Relaxed structures: In0.5Ga0.5As/In0.875Ga0.125As on InP(001)

Each layer is strained to the substrate's lattice, and an alloy is one quasirandom cell.

A superlattice of the two layers (As48Ga15In33), relaxed in r2SCAN:
96
Lattice="8.3226 0 0 0 8.3226 0 0 0 36.1206" pbc="T T T"
Ga 8.306 4.181 0.638
Ga 4.173 4.176 0.653
Ga 4.177 8.306 0.67
In 8.306 8.313 0.65
As 2.077 4.163 1.968
As 6.239 4.238 2.038
As 2.185 0.007 2.079
As 6.136 8.237 2.151
Ga 6.2 6.2 3.547
In 2.124 2.125 3.599
In 6.206 2.114 3.596
In 2.113 6.208 3.589
As 8.202 6.239 4.969
As 0.003 2.075 5.105
As 4.276 6.136 5.091
As 4.167 2.192 5.228
Ga 4.206 4.206 6.621
In 8.284 4.201 6.606
In 4.201 8.286 6.617
In 8.275 8.276 6.612
As 2.184 4.271 8.021
As 6.142 4.166 8.14
As 2.076 8.213 8.131
As 6.239 0.005 8.252
In 2.113 2.113 9.534
Ga 2.117 6.207 9.525
Ga 6.212 6.214 9.541
Ga 6.204 2.118 9.558
As 0.002 6.143 10.841
As 4.165 6.239 10.945
As 8.217 2.184 10.953
As 4.264 2.076 11.057
Ga 8.282 4.203 12.341
Ga 4.192 4.195 12.353
Ga 4.201 8.28 12.372
In 8.285 8.286 12.368
As 2.076 4.167 13.636
As 2.191 -0.001 13.757
As 6.236 4.27 13.764
As 6.131 8.206 13.887
In 2.125 2.126 15.265
In 6.203 2.117 15.278
In 2.114 6.201 15.274
Ga 6.195 6.194 15.308
As 8.229 6.234 16.69
As 0.008 2.079 16.768
As 4.241 6.124 16.826
As 4.16 2.194 16.902
Ga 4.178 4.175 18.343
In 8.312 4.176 18.306
In 4.173 8.303 18.312
In 8.308 8.298 18.296
As 2.17 4.172 19.781
As 6.157 4.16 19.801
As 6.246 0.001 19.879
As 2.074 8.316 19.859
In 2.095 2.102 21.412
In 6.23 2.101 21.413
In 2.094 6.224 21.405
In 6.229 6.222 21.405
As 4.174 2.081 23.01
As 8.312 2.088 22.988
As 4.163 6.242 22.981
As 8.321 6.233 22.96
In 4.186 4.179 24.562
In 8.298 4.178 24.557
In 4.184 8.305 24.565
In 8.298 8.305 24.563
As 2.088 0.002 26.103
As 2.08 4.161 26.08
As 6.242 4.257 26.177
As 6.23 8.223 26.199
In 2.104 2.095 27.656
In 6.226 2.092 27.656
In 2.1 6.229 27.654
Ga 6.228 6.225 27.658
As 8.229 6.244 29.09
As 0.004 2.075 29.182
As 4.256 6.158 29.167
As 4.165 2.167 29.259
Ga 4.183 4.181 30.663
In 8.31 4.183 30.698
In 4.179 8.302 30.704
In 8.306 8.298 30.71
As 2.2 4.177 32.128
As 6.129 4.164 32.156
As 6.241 0.002 32.292
As 2.083 8.318 32.263
In 2.126 2.127 33.787
In 6.203 2.126 33.794
In 2.124 6.204 33.78
In 6.201 6.201 33.788
As 8.317 2.195 35.323
As 0.002 6.135 35.299
As 4.174 2.081 35.442
As 4.161 6.243 35.419
